Relaxed structures from a DFT study of Y on Ge's site in Ge (Fd-3m)

They can include metastable forms and reference structures, such as a clean host or a free molecule. Learned potentials proposed many of the starting structures, and made any amorphous part.

A periodic cell (Ge215Y, charge -1), relaxed in HSE06:
216
Lattice="-16.9712 0.0001 0 -0.0001 16.9732 0 0 0 -16.9735" pbc="T T T"
Ge -16.332 0.646 -16.335
Ge -10.611 0.705 -16.267
Ge -7.788 3.541 -16.256
Ge -13.413 3.55 -16.262
Ge -16.261 6.363 -16.263
Ge -10.606 6.373 -16.265
Ge -4.954 6.376 -16.256
Ge -13.44 9.203 -16.268
Ge -7.786 9.194 -16.265
Ge -2.119 9.199 -16.267
Ge -16.272 12.045 -16.274
Ge -10.615 12.028 -16.268
Ge -4.964 12 -16.262
Ge -7.776 14.849 -16.263
Ge -13.457 14.86 -16.274
Ge -2.059 14.921 -16.335
Ge -4.957 0.669 -16.215
Ge -2.082 3.544 -16.215
Ge -12.024 7.787 -14.853
Ge -0.706 7.782 -14.853
Ge -14.859 10.622 -14.861
Ge -9.199 10.612 -14.853
Ge -12.035 13.447 -14.861
Ge -0.733 13.469 -14.883
Ge -14.88 16.293 -14.883
Ge -9.195 16.266 -14.853
Ge -12.017 2.125 -14.846
Ge -6.371 2.124 -14.843
Ge -0.645 2.11 -14.838
Ge -14.845 4.95 -14.847
Ge -9.2 4.953 -14.844
Ge -3.537 4.958 -14.843
Ge -6.366 7.788 -14.844
Ge -3.538 10.605 -14.846
Ge -6.362 13.433 -14.847
Ge -3.524 16.205 -14.838
Ge -13.453 0.707 -13.456
Ge -2.121 0.708 -13.457
Ge -2.12 12.041 -13.456
Ge -16.272 14.86 -13.459
Ge -7.786 0.708 -13.432
Ge -10.607 3.538 -13.429
Ge -4.947 3.534 -13.432
Ge -16.26 3.551 -13.415
Ge -13.436 6.372 -13.439
Ge -7.779 6.366 -13.435
Ge -2.122 6.373 -13.432
Ge -16.265 9.203 -13.442
Ge -10.609 9.197 -13.437
Ge -4.951 9.195 -13.429
Ge -13.44 12.028 -13.442
Ge -7.784 12.024 -13.439
Ge -4.964 14.848 -13.415
Ge -10.615 14.853 -13.442
Ge -14.844 2.125 -12.019
Ge -9.193 2.125 -12.016
Ge -3.527 2.114 -12.026
Ge -12.021 4.956 -12.023
Ge -6.364 4.951 -12.022
Ge -0.707 4.961 -12.014
Ge -14.851 7.787 -12.027
Ge -9.194 7.781 -12.022
Ge -3.538 7.78 -12.016
Ge -12.025 10.613 -12.027
Ge -6.369 10.609 -12.023
Ge -0.712 10.624 -12.039
Ge -14.859 13.447 -12.037
Ge -9.199 13.439 -12.027
Ge -3.538 13.432 -12.019
Ge -12.037 16.272 -12.039
Ge -6.374 16.267 -12.014
Ge -0.71 16.27 -12.033
Ge -16.264 0.706 -10.613
Ge -10.62 0.707 -10.622
Ge -4.948 0.706 -10.608
Ge -13.427 3.538 -10.609
Ge -7.773 3.536 -10.603
Ge -2.12 3.535 -10.609
Ge -16.262 6.373 -10.608
Ge -10.605 6.365 -10.607
Ge -4.949 6.36 -10.603
Ge -13.435 9.197 -10.611
Ge -7.778 9.192 -10.607
Ge -2.12 9.208 -10.622
Ge -16.265 12.028 -10.617
Ge -10.609 12.023 -10.611
Ge -4.951 12.015 -10.609
Ge -13.44 14.853 -10.617
Ge -7.786 14.851 -10.608
Ge -2.119 14.853 -10.613
Ge -12.014 2.125 -9.195
Ge -6.358 2.12 -9.188
Ge -0.702 2.122 -9.195
Ge -3.533 4.945 -9.188
Ge -14.841 4.954 -9.202
Ge -9.189 4.95 -9.191
Ge -12.02 7.781 -9.195
Ge -6.363 7.776 -9.191
Ge -0.705 7.798 -9.212
Ge -14.851 10.612 -9.201
Ge -9.194 10.608 -9.195
Ge -3.538 10.602 -9.195
Ge -12.025 13.439 -9.201
Ge -6.366 13.43 -9.202
Ge -0.706 13.438 -9.196
Ge -14.85 16.266 -9.196
Ge -9.21 16.265 -9.212
Ge -3.535 16.262 -9.195
Ge -13.43 0.708 -7.787
Ge -7.802 0.706 -7.803
Ge -2.12 0.707 -7.783
Ge -16.253 3.542 -7.79
Ge -10.601 3.536 -7.774
Ge -4.937 3.524 -7.764
Ge -13.433 6.366 -7.78
Ge -7.772 6.359 -7.773
Ge -2.119 6.389 -7.803
Ge -16.262 9.194 -7.788
Ge -10.605 9.192 -7.779
Ge -4.949 9.189 -7.774
Ge -13.436 12.024 -7.786
Ge -7.779 12.021 -7.78
Ge -2.122 12.018 -7.787
Ge -16.261 14.849 -7.777
Ge -4.954 14.841 -7.79
Ge -10.606 14.851 -7.787
Ge -14.841 2.124 -6.372
Ge -9.187 2.12 -6.359
Ge -6.356 4.943 -6.357
Ge -12.02 4.951 -6.365
Ge -0.683 4.996 -6.41
Ge -14.841 7.788 -6.368
Ge -9.189 7.776 -6.364
Ge -3.533 7.774 -6.359
Ge -12.021 10.609 -6.37
Ge -6.364 10.608 -6.365
Ge -0.707 10.6 -6.376
Ge -14.845 13.433 -6.364
Ge -9.2 13.43 -6.367
Ge -3.537 13.429 -6.372
Ge -6.408 16.243 -6.41
Ge -12.012 16.267 -6.375
Ge -0.706 16.266 -6.366
Ge -3.52 2.107 -6.339
Ge -4.977 0.643 -4.978
Ge -16.213 0.669 -4.958
Ge -2.056 3.564 -4.979
Ge -16.253 6.376 -4.956
Ge -13.427 9.195 -4.952
Ge -16.26 12.001 -4.965
Ge -10.607 12.015 -4.952
Ge -13.413 14.848 -4.965
Ge -7.789 14.841 -4.955
Ge -2.082 14.801 -4.958
Ge -10.607 0.707 -4.949
Ge -13.429 3.534 -4.948
Ge -7.762 3.524 -4.938
Ge -4.937 6.349 -4.938
Ge -10.601 6.36 -4.95
Ge -7.773 9.189 -4.95
Ge -2.12 9.194 -4.949
Ge -4.947 12.017 -4.948
Ge -12.024 2.114 -3.528
Ge -6.338 2.107 -3.521
Ge -0.611 2.132 -3.547
Ge -9.187 4.945 -3.534
Ge -3.52 4.925 -3.521
Ge -14.841 4.958 -3.538
Ge -12.014 7.781 -3.539
Ge -6.358 7.774 -3.534
Ge -0.702 7.781 -3.536
Ge -14.844 10.605 -3.539
Ge -9.193 10.602 -3.539
Ge -3.527 10.612 -3.528
Ge -12.017 13.432 -3.539
Ge -6.371 13.429 -3.538
Ge -0.645 13.424 -3.525
Ge -14.835 16.205 -3.525
Ge -3.545 16.171 -3.546
Ge -9.193 16.262 -3.536
Ge -2.996 1.583 -2.997
Ge -13.454 0.708 -2.122
Ge -7.781 0.707 -2.121
Ge -16.213 3.544 -2.083
Ge -10.607 3.535 -2.121
Ge -4.977 3.564 -2.057
Ge -13.43 6.373 -2.122
Ge -7.802 6.389 -2.12
Ge -2.12 6.369 -2.121
Ge -16.264 9.199 -2.12
Ge -10.62 9.208 -2.121
Ge -4.948 9.194 -2.121
Ge -13.453 12.042 -2.121
Ge -7.786 12.018 -2.122
Ge -2.121 12.042 -2.122
Ge -4.957 14.801 -2.083
Ge -16.332 14.921 -2.06
Ge -10.611 14.853 -2.12
Y -1.281 16.841 -1.282
Ge -9.193 2.122 -0.703
Ge -12.012 4.961 -0.707
Ge -6.408 4.995 -0.684
Ge -0.706 4.951 -0.707
Ge -14.85 7.782 -0.707
Ge -9.21 7.798 -0.706
Ge -3.535 7.781 -0.703
Ge -12.037 10.625 -0.713
Ge -6.374 10.6 -0.707
Ge -0.71 10.619 -0.711
Ge -9.195 13.438 -0.707
Ge -14.881 13.469 -0.733
Ge -12.031 16.27 -0.711
Ge -6.364 16.266 -0.707
Ge -14.835 2.11 -0.646
Ge -3.545 2.132 -0.611
Ge -3.524 13.424 -0.646

A periodic cell (Ge215Y, net moment 1 μB), relaxed in HSE06:
216
Lattice="-16.9712 0.0001 0 -0.0001 16.9732 0 0 0 -16.9735" pbc="T T T"
Ge -4.965 0.693 -16.271
Ge -13.449 3.534 -16.271
Ge -2.133 3.524 -16.291
Ge -16.268 6.361 -16.269
Ge -10.615 6.366 -16.264
Ge -13.438 9.192 -16.265
Ge -7.783 9.201 -16.257
Ge -2.123 9.18 -16.271
Ge -16.263 12.015 -16.264
Ge -10.605 12.025 -16.256
Ge -13.428 14.847 -16.257
Ge -7.781 14.85 -16.268
Ge -16.243 0.708 -16.244
Ge -10.637 0.703 -16.234
Ge -7.803 3.529 -16.242
Ge -4.949 6.386 -16.244
Ge -4.954 11.992 -16.234
Ge -2.128 14.827 -16.242
Ge -0.72 2.115 -14.86
Ge -3.542 4.938 -14.86
Ge -14.854 4.95 -14.855
Ge -0.708 7.775 -14.855
Ge -12.042 2.125 -14.841
Ge -6.367 2.116 -14.849
Ge -9.204 4.961 -14.838
Ge -12.023 7.783 -14.847
Ge -6.371 7.799 -14.832
Ge -14.846 10.607 -14.847
Ge -9.191 10.617 -14.837
Ge -3.533 10.588 -14.841
Ge -12.013 13.44 -14.837
Ge -6.368 13.436 -14.847
Ge -0.697 13.426 -14.837
Ge -14.831 16.26 -14.832
Ge -9.194 16.263 -14.847
Ge -3.541 16.264 -14.849
Ge -13.417 0.704 -13.417
Ge -7.78 0.703 -13.432
Ge -2.124 0.703 -13.436
Ge -16.27 3.534 -13.45
Ge -10.619 3.538 -13.436
Ge -4.954 3.534 -13.436
Ge -13.438 6.365 -13.438
Ge -7.783 6.374 -13.429
Ge -2.123 6.359 -13.45
Ge -16.264 9.192 -13.438
Ge -10.607 9.199 -13.432
Ge -4.954 9.213 -13.417
Ge -13.431 12.023 -13.432
Ge -7.777 12.034 -13.419
Ge -2.12 12.011 -13.436
Ge -16.256 14.847 -13.429
Ge -4.954 14.85 -13.432
Ge -10.596 14.853 -13.419
Ge -14.841 2.125 -12.042
Ge -9.2 2.123 -12.028
Ge -3.538 2.119 -12.023
Ge -12.02 4.959 -12.021
Ge -6.367 4.955 -12.025
Ge -0.705 4.953 -12.034
Ge -14.846 7.783 -12.023
Ge -9.191 7.793 -12.013
Ge -3.533 7.789 -12.042
Ge -12.014 10.616 -12.015
Ge -6.359 10.636 -11.994
Ge -0.699 10.609 -12.021
Ge -14.836 13.439 -12.013
Ge -3.534 13.43 -12.028
Ge -9.178 13.452 -11.996
Ge -11.993 16.272 -11.994
Ge -6.36 16.27 -12.014
Ge -0.703 16.263 -12.025
Ge -16.233 0.703 -10.637
Ge -10.571 0.71 -10.571
Ge -4.947 0.71 -10.599
Ge -13.435 3.538 -10.619
Ge -7.79 3.538 -10.621
Ge -2.117 3.54 -10.623
Ge -16.263 6.366 -10.615
Ge -10.605 6.374 -10.605
Ge -4.954 6.396 -10.637
Ge -13.431 9.199 -10.607
Ge -7.777 9.211 -10.597
Ge -2.12 9.194 -10.619
Ge -16.255 12.025 -10.605
Ge -10.598 12.032 -10.598
Ge -4.947 12.059 -10.571
Ge -2.119 14.841 -10.621
Ge -13.419 14.853 -10.597
Ge -7.761 14.869 -10.574
Ge -12.027 2.124 -9.2
Ge -6.387 2.126 -9.204
Ge -0.661 2.128 -9.248
Ge -14.837 4.961 -9.204
Ge -9.197 4.951 -9.197
Ge -3.529 4.997 -9.248
Ge -12.012 7.793 -9.191
Ge -6.368 7.783 -9.194
Ge -0.697 7.793 -9.204
Ge -14.836 10.617 -9.191
Ge -9.178 10.634 -9.178
Ge -3.534 10.602 -9.2
Ge -0.707 13.433 -9.197
Ge -11.996 13.452 -9.178
Ge -3.531 16.243 -9.204
Ge -14.846 16.263 -9.194
Ge -6.33 13.502 -9.128
Ge -9.128 16.3 -9.128
Ge -2.06 0.7 -7.877
Ge -4.958 3.598 -7.877
Ge -13.432 0.703 -7.78
Ge -16.241 3.529 -7.802
Ge -10.62 3.538 -7.789
Ge -13.428 6.374 -7.783
Ge -7.78 6.363 -7.78
Ge -2.128 6.388 -7.802
Ge -16.255 9.201 -7.783
Ge -10.596 9.211 -7.777
Ge -4.954 9.198 -7.78
Ge -13.419 12.034 -7.777
Ge -2.119 12.01 -7.789
Ge -7.761 12.056 -7.761
Ge -16.267 14.85 -7.78
Ge -10.573 14.869 -7.761
Ge -7.667 0.702 -7.667
Ge -4.955 14.963 -7.668
Ge -3.594 2.064 -6.618
Ge -14.848 2.116 -6.366
Ge -9.204 2.126 -6.386
Ge -6.373 4.934 -6.373
Ge -12.025 4.955 -6.367
Ge -0.654 5.004 -6.422
Ge -14.831 7.799 -6.37
Ge -9.194 7.783 -6.367
Ge -3.541 7.781 -6.366
Ge -11.994 10.636 -6.358
Ge -6.36 10.616 -6.36
Ge -0.703 10.605 -6.367
Ge -14.846 13.436 -6.367
Ge -3.531 13.426 -6.386
Ge -12.013 16.27 -6.36
Ge -0.724 16.257 -6.373
Ge -9.129 13.502 -6.33
Ge -6.078 16.553 -6.077
Ge -2.095 3.562 -5.096
Ge -16.27 0.693 -4.964
Ge -13.436 3.533 -4.954
Ge -7.877 3.598 -4.957
Ge -10.637 6.396 -4.954
Ge -4.965 6.359 -4.964
Ge -13.417 9.213 -4.953
Ge -7.78 9.198 -4.954
Ge -2.124 9.194 -4.954
Ge -16.233 11.992 -4.954
Ge -13.432 14.85 -4.954
Ge -2.06 14.753 -4.957
Ge -7.668 14.962 -4.955
Ge -10.598 0.71 -4.946
Ge -16.243 6.386 -4.949
Ge -4.947 12.031 -4.946
Ge -10.571 12.059 -4.946
Y -3.987 1.67 -3.986
Ge -6.619 2.065 -3.593
Ge -0.736 2.099 -3.558
Ge -3.558 4.922 -3.558
Ge -3.593 16.012 -3.593
Ge -12.023 2.119 -3.538
Ge -14.859 4.938 -3.542
Ge -9.248 4.997 -3.529
Ge -12.042 7.789 -3.532
Ge -6.367 7.781 -3.54
Ge -0.72 7.77 -3.542
Ge -14.841 10.588 -3.532
Ge -9.2 10.602 -3.533
Ge -3.538 10.607 -3.538
Ge -12.027 13.43 -3.533
Ge -6.387 13.426 -3.531
Ge -0.661 13.382 -3.529
Ge -9.204 16.244 -3.531
Ge -14.848 16.264 -3.54
Ge -2.095 0.561 -2.094
Ge -13.436 0.703 -2.123
Ge -7.877 0.7 -2.059
Ge -16.29 3.524 -2.132
Ge -10.623 3.54 -2.116
Ge -5.097 3.562 -2.094
Ge -2.133 6.339 -2.132
Ge -13.449 6.359 -2.122
Ge -7.803 6.388 -2.127
Ge -16.27 9.181 -2.122
Ge -10.619 9.195 -2.119
Ge -4.954 9.194 -2.123
Ge -13.435 12.011 -2.119
Ge -7.789 12.01 -2.118
Ge -2.117 12.007 -2.116
Ge -16.241 14.828 -2.127
Ge -10.62 14.841 -2.118
Ge -4.957 14.753 -2.059
Ge -14.859 2.115 -0.719
Ge -9.248 2.128 -0.66
Ge -3.558 2.099 -0.735
Ge -0.713 4.944 -0.712
Ge -12.033 4.953 -0.704
Ge -6.422 5.004 -0.652
Ge -14.854 7.775 -0.707
Ge -9.204 7.793 -0.696
Ge -3.543 7.77 -0.719
Ge -12.02 10.609 -0.698
Ge -6.367 10.605 -0.702
Ge -0.705 10.597 -0.704
Ge -14.837 13.426 -0.696
Ge -9.197 13.433 -0.705
Ge -3.529 13.382 -0.66
Ge -0.654 16.208 -0.652
Ge -12.025 16.263 -0.702
Ge -6.373 16.257 -0.723

A periodic cell (Ge215Y, charge +1), relaxed in HSE06:
216
Lattice="-16.9712 0.0001 0 -0.0001 16.9732 0 0 0 -16.9735" pbc="T T T"
Y -16.711 9.641 -16.713
Ge -16.265 0.712 -16.267
Ge -10.599 0.728 -16.263
Ge -4.957 0.716 -16.263
Ge -13.448 3.546 -16.275
Ge -7.799 3.528 -16.263
Ge -2.124 3.534 -16.271
Ge -5.009 6.317 -16.255
Ge -16.287 6.387 -16.289
Ge -10.617 6.378 -16.275
Ge -13.457 9.217 -16.289
Ge -7.783 9.195 -16.267
Ge -2.389 9.27 -16.343
Ge -10.604 12.026 -16.271
Ge -4.974 12.039 -16.25
Ge -16.341 12.291 -16.343
Ge -13.388 14.911 -16.255
Ge -7.787 14.859 -16.263
Ge -2.138 14.876 -16.25
Ge -12.026 2.137 -14.854
Ge -0.712 2.122 -14.854
Ge -3.563 4.925 -14.861
Ge -14.858 4.973 -14.86
Ge -9.208 4.956 -14.854
Ge -12.043 7.788 -14.86
Ge -9.193 10.613 -14.854
Ge -11.995 13.464 -14.861
Ge -6.378 2.122 -14.85
Ge -6.384 7.774 -14.846
Ge -0.837 7.758 -14.83
Ge -3.636 10.617 -14.783
Ge -14.828 10.738 -14.831
Ge -6.383 13.454 -14.843
Ge -0.716 13.538 -14.783
Ge -14.844 16.286 -14.846
Ge -9.193 16.28 -14.85
Ge -3.552 16.285 -14.843
Ge -16.287 9.217 -13.459
Ge -13.433 0.723 -13.435
Ge -7.778 0.707 -13.428
Ge -2.124 0.713 -13.431
Ge -16.273 3.546 -13.45
Ge -10.611 3.541 -13.438
Ge -4.964 3.523 -13.425
Ge -2.191 6.321 -13.394
Ge -13.441 6.371 -13.443
Ge -7.795 6.362 -13.435
Ge -10.617 9.203 -13.45
Ge -5.009 9.183 -13.39
Ge -7.784 12.026 -13.431
Ge -2.131 12.032 -13.45
Ge -13.392 12.092 -13.394
Ge -16.253 14.911 -13.39
Ge -10.594 14.865 -13.425
Ge -4.955 14.857 -13.433
Ge -14.852 2.137 -12.028
Ge -9.195 2.124 -12.022
Ge -3.541 2.115 -12.013
Ge -6.375 4.949 -12.021
Ge -0.708 4.938 -12.01
Ge -12.024 4.953 -12.025
Ge -14.858 7.788 -12.045
Ge -9.208 7.782 -12.028
Ge -3.563 7.788 -11.997
Ge -12.009 10.609 -12.01
Ge -6.395 10.614 -11.992
Ge -0.723 10.624 -12.026
Ge -9.186 13.443 -12.013
Ge -3.539 13.44 -12.023
Ge -14.859 13.464 -11.997
Ge -12.02 16.276 -12.021
Ge -6.363 16.265 -12.011
Ge -0.713 16.297 -11.992
Ge -16.261 0.728 -10.6
Ge -10.603 0.709 -10.604
Ge -4.948 0.698 -10.593
Ge -13.436 3.541 -10.613
Ge -7.781 3.532 -10.604
Ge -2.129 3.521 -10.594
Ge -16.273 6.378 -10.619
Ge -10.611 6.366 -10.613
Ge -4.964 6.353 -10.595
Ge -13.448 9.203 -10.619
Ge -7.799 9.191 -10.6
Ge -2.124 9.199 -10.606
Ge -16.269 12.026 -10.606
Ge -10.592 12.031 -10.594
Ge -4.951 12.026 -10.604
Ge -7.77 14.85 -10.593
Ge -13.424 14.865 -10.595
Ge -2.124 14.853 -10.605
Ge -12.02 2.124 -9.196
Ge -6.363 2.116 -9.188
Ge -0.71 2.104 -9.176
Ge -9.195 4.949 -9.196
Ge -3.541 4.941 -9.187
Ge -14.852 4.956 -9.209
Ge -12.026 7.782 -9.209
Ge -6.378 7.777 -9.194
Ge -0.712 7.782 -9.194
Ge -14.852 10.613 -9.194
Ge -9.175 10.612 -9.176
Ge -3.538 10.612 -9.191
Ge -12.012 13.443 -9.187
Ge -6.352 13.434 -9.176
Ge -0.711 13.44 -9.191
Ge -14.848 16.28 -9.194
Ge -9.187 16.265 -9.188
Ge -3.532 16.254 -9.176
Ge -13.426 0.707 -7.779
Ge -7.771 0.7 -7.772
Ge -16.261 3.528 -7.8
Ge -10.603 3.532 -7.782
Ge -4.948 3.521 -7.771
Ge -13.433 6.363 -7.796
Ge -7.778 6.355 -7.779
Ge -2.124 6.359 -7.785
Ge -16.265 9.195 -7.784
Ge -10.599 9.191 -7.8
Ge -4.957 9.191 -7.788
Ge -13.43 12.026 -7.785
Ge -2.116 12.017 -7.776
Ge -10.592 14.85 -7.771
Ge -4.935 14.837 -7.753
Ge -16.261 14.859 -7.788
Ge -2.116 0.677 -7.749
Ge -7.748 12.018 -7.749
Ge -14.847 2.122 -6.379
Ge -9.187 2.116 -6.364
Ge -3.532 2.103 -6.353
Ge -12.02 4.949 -6.375
Ge -6.363 4.939 -6.364
Ge -0.713 4.92 -6.396
Ge -14.844 7.774 -6.385
Ge -9.193 7.777 -6.379
Ge -3.552 7.771 -6.383
Ge -11.991 10.614 -6.396
Ge -0.703 10.604 -6.362
Ge -9.174 13.434 -6.353
Ge -14.841 13.454 -6.383
Ge -12.009 16.265 -6.364
Ge -6.353 16.255 -6.354
Ge -6.324 10.599 -6.325
Ge -3.513 13.415 -6.332
Ge -0.698 16.226 -6.325
Ge -16.261 0.716 -4.958
Ge -13.423 3.523 -4.964
Ge -2.124 3.532 -4.952
Ge -16.253 6.318 -5.01
Ge -10.593 6.353 -4.964
Ge -4.955 6.361 -4.956
Ge -13.388 9.183 -5.01
Ge -7.787 9.191 -4.958
Ge -2.138 9.178 -4.975
Ge -16.248 12.039 -4.975
Ge -10.603 12.026 -4.952
Ge -13.431 14.857 -4.956
Ge -10.591 0.698 -4.948
Ge -4.935 0.681 -4.936
Ge -7.77 3.521 -4.948
Ge -4.881 11.995 -4.882
Ge -7.752 14.837 -4.936
Ge -2.094 14.783 -4.882
Ge -14.859 4.925 -3.563
Ge -0.716 7.711 -3.636
Ge -11.995 7.788 -3.563
Ge -6.383 7.771 -3.553
Ge -14.781 10.618 -3.636
Ge -14.841 16.285 -3.552
Ge -12.012 2.115 -3.542
Ge -6.352 2.104 -3.533
Ge -0.711 2.119 -3.539
Ge -9.186 4.941 -3.542
Ge -3.539 4.95 -3.539
Ge -9.19 10.612 -3.539
Ge -12.021 13.441 -3.539
Ge -6.332 13.415 -3.514
Ge -3.514 16.234 -3.514
Ge -9.175 16.254 -3.533
Ge -3.429 10.575 -3.429
Ge -0.674 13.33 -3.429
Ge -16.341 9.27 -2.39
Ge -13.392 6.322 -2.191
Ge -13.43 0.713 -2.125
Ge -7.748 0.677 -2.117
Ge -2.115 0.704 -2.116
Ge -16.269 3.534 -2.124
Ge -10.592 3.521 -2.13
Ge -4.951 3.532 -2.125
Ge -7.784 6.359 -2.125
Ge -2.131 6.378 -2.131
Ge -10.604 9.199 -2.124
Ge -4.974 9.178 -2.138
Ge -13.448 12.033 -2.131
Ge -7.775 12.017 -2.116
Ge -4.881 14.783 -2.094
Ge -16.248 14.876 -2.138
Ge -10.603 14.853 -2.125
Ge -1.871 11.772 -1.871
Ge -14.828 7.758 -0.837
Ge -14.852 2.122 -0.712
Ge -9.175 2.104 -0.71
Ge -3.538 2.119 -0.711
Ge -12.009 4.938 -0.708
Ge -6.395 4.92 -0.713
Ge -0.723 4.953 -0.723
Ge -3.636 7.711 -0.716
Ge -9.193 7.782 -0.712
Ge -12.024 10.624 -0.723
Ge -6.361 10.604 -0.703
Ge -3.429 13.33 -0.674
Ge -9.19 13.44 -0.711
Ge -14.782 13.537 -0.716
Ge -6.324 16.226 -0.698
Ge -11.991 16.297 -0.713
Ge -0.703 16.263 -0.703
